Relaxed point defects in BaHf4N6 (P21/m)

Each is one defect in a periodic cell, named by the atoms that it adds and removes. Nearby atoms may have rearranged, and its site needn't be the most stable one. Unless it was free, the lattice is the bulk crystal's, which may come from another functional.

One N vacancy (Ba8Hf32N47), relaxed in r2SCAN:
87
Lattice="2.6887 -6.4707 -9.4717 -5.3775 0 18.9433 -8.4752 0 -8.4477" pbc="T T T"
Hf -5.111 -4.853 -11.867
N -3.153 -4.853 -11.126
N -5.975 -3.232 -10.854
Ba -1.259 -4.853 -9.117
Ba -6.865 -4.853 -8.617
N 0.206 -6.459 -7.042
N -2.559 -4.853 -6.722
N -5.401 -3.235 -6.535
N -8.229 -1.59 -6.255
N -8.139 -4.853 -6.221
Hf -0.638 -4.853 -5.861
Hf -3.45 -6.448 -5.734
Hf -3.45 -3.258 -5.734
Hf -6.266 -1.605 -5.525
Hf -6.209 -4.853 -5.37
Hf -9.026 -6.445 -5.233
Hf -9.026 -3.261 -5.233
Hf -9.066 -0.029 -5.147
N 1.342 -4.853 -4.73
N -1.451 -3.233 -4.475
N -4.242 -4.853 -4.224
N -4.242 -1.615 -4.222
N -7.036 -3.232 -3.965
N -7.028 -0.002 -3.962
N -9.808 -1.593 -3.716
Hf 0.547 -3.219 -3.204
Hf -2.27 -1.621 -3.075
Hf -2.219 -4.853 -2.904
Hf -5.034 -3.214 -2.699
Hf -5.036 -0.026 -2.69
Hf -7.844 -1.616 -2.551
Hf -7.798 -4.853 -2.404
N -0.262 -4.853 -2.159
N -0.339 -1.614 -2.234
N -3.084 -3.23 -1.903
N -3.079 -0.002 -1.903
N -5.841 -4.853 -1.67
N -5.918 -1.622 -1.7
N -8.667 -3.235 -1.386
N -8.664 -0.003 -1.383
Ba -1.595 -1.588 0.177
Ba -3.959 -4.853 0.343
Ba -7.187 -1.596 0.691
Ba -9.477 -4.853 0.828
N -2.502 -6.467 2.415
N -2.502 -3.239 2.415
N -5.249 -4.853 2.748
N -5.331 -1.618 2.682
N -8.104 -6.441 2.938
N -8.104 -3.265 2.938
N -8.09 -0.001 2.937
N -10.918 -1.646 3.216
Hf -3.375 -1.621 3.421
Hf -3.315 -4.853 3.589
Hf -6.125 -6.455 3.728
Hf -6.125 -3.251 3.728
Hf -8.955 -1.63 3.947
Hf -8.831 -4.853 4.155
Hf -11.755 -3.206 4.325
N -1.342 -4.853 4.728
N -4.14 -3.235 4.986
N -4.14 -0.002 4.996
N -6.956 -4.853 5.253
N -6.93 -1.621 5.25
N -9.716 -3.233 5.51
N -9.724 -0.003 5.507
N -12.497 -1.642 5.756
Hf -2.14 -3.214 6.255
Hf -2.142 -0.016 6.268
Hf -4.959 -1.614 6.397
Hf -4.901 -4.853 6.57
Hf -7.725 -3.21 6.782
Hf -7.723 -0.022 6.772
Hf -10.533 -1.619 6.921
N -3.027 -1.621 7.238
N -2.939 -4.853 7.303
N -5.768 -3.233 7.569
N -5.773 -0.006 7.569
N -8.607 -1.613 7.772
N -11.356 -0.001 8.085
Ba -4.283 -1.647 9.649
Ba -9.876 -1.64 10.163
N -5.172 -3.247 11.902
N -8.02 -1.618 12.154
Hf -6.064 -1.615 12.892
N -6.828 0 14.458
Hf -4.829 -0.021 15.727
